Relaxed structures from a DFT study of gaseous InBr3(py); name: tribromo(pyridine)indium

They can include metastable forms and fragments. An ion may have rearranged or come apart. Learned potentials proposed many of the starting structures.

The neutral form of InBr3(py) (3 Br, 5 C, 5 H, 1 In and 1 N atoms, singlet), relaxed in ωB97X-D3(BJ):
15
pbc="F F F"
In -0.87 1.557 2.046
Br -2.677 0.127 2.893
Br -1.547 3.588 0.842
Br 1.162 1.627 3.425
C -0.525 0.551 -0.917
C -0.128 -0.254 -1.979
C 0.713 -1.337 -1.721
C 1.13 -1.577 -0.412
C 0.689 -0.726 0.595
N -0.121 0.309 0.337
H -1.175 1.419 -1.054
H -0.474 -0.028 -2.989
H 1.042 -1.988 -2.536
H 1.79 -2.412 -0.167
H 0.991 -0.855 1.638

The cation of InBr3(py) (3 Br, 5 C, 5 H, 1 In and 1 N atoms, charge +1, doublet), relaxed in ωB97X-D3(BJ):
15
pbc="F F F"
In -0.899 1.684 1.761
Br -1.656 0.196 3.67
Br -2.009 3.559 0.781
Br 0.869 1.637 3.577
C -0.4 0.629 -1.063
C 0.042 -0.209 -2.077
C 0.725 -1.378 -1.734
C 0.945 -1.672 -0.386
C 0.476 -0.79 0.575
N -0.182 0.335 0.233
H -0.939 1.557 -1.272
H -0.15 0.055 -3.119
H 1.084 -2.056 -2.512
H 1.474 -2.576 -0.078
H 0.621 -0.97 1.643

The anion of InBr3(py) (3 Br, 5 C, 5 H, 1 In and 1 N atoms, charge -1, doublet), relaxed in ωB97X-D3(BJ):
15
pbc="F F F"
In -0.826 1.457 1.942
Br -2.869 0.418 2.941
Br -1.413 3.708 1.034
Br 0.974 1.54 3.672
C -0.565 0.506 -0.952
C -0.186 -0.301 -1.99
C 0.721 -1.384 -1.785
C 1.201 -1.558 -0.453
C 0.794 -0.728 0.556
N -0.099 0.321 0.348
H -1.247 1.348 -1.094
H -0.591 -0.091 -2.985
H 1.033 -2.039 -2.601
H 1.91 -2.357 -0.213
H 1.163 -0.838 1.579

The neutral form of InBr2(py) (2 Br, 5 C, 5 H, 1 In and 1 N atoms, doublet), relaxed in ωB97X-D3(BJ):
14
pbc="F F F"
In -2.933 -0.788 -0.095
Br -2.72 -1.945 -2.317
Br -2.774 -2.227 1.96
C -0.113 0.087 1.164
C 1.196 0.546 1.26
C 1.885 0.852 0.086
C 1.243 0.685 -1.141
C -0.068 0.22 -1.149
N -0.724 -0.066 -0.018
H -0.699 -0.188 2.046
H 1.663 0.655 2.241
H 2.916 1.213 0.127
H 1.748 0.904 -2.084
H -0.619 0.052 -2.079

The cation of InBr2(py) (2 Br, 5 C, 5 H, 1 In and 1 N atoms, charge +1, singlet), relaxed in ωB97X-D3(BJ):
14
pbc="F F F"
In -2.486 -1.344 -0.111
Br -3.12 -1.616 -2.389
Br -3.216 -1.817 2.104
C -0.023 -0.042 1.169
C 1.194 0.616 1.26
C 1.843 0.998 0.083
C 1.253 0.708 -1.15
C 0.032 0.05 -1.168
N -0.584 -0.315 -0.026
H -0.573 -0.366 2.056
H 1.625 0.823 2.241
H 2.804 1.518 0.125
H 1.73 0.988 -2.091
H -0.478 -0.2 -2.102

The anion of InBr2(py) (2 Br, 5 C, 5 H, 1 In and 1 N atoms, charge -1, singlet), relaxed in ωB97X-D3(BJ):
14
pbc="F F F"
In 3.181 -2.738 -2.738
Br 1.899 -3.332 -0.45
Br 2.748 -0.084 -2.712
C -1.619 0.11 1.592
C -0.628 -0.652 0.97
C 0.148 -0.054 -0.023
C -0.105 1.279 -0.345
C -1.12 1.95 0.339
N -1.871 1.388 1.292
H -2.247 -0.332 2.377
H -0.458 -1.696 1.245
H 0.932 -0.617 -0.537
H 0.483 1.777 -1.12
H -1.343 3 0.109
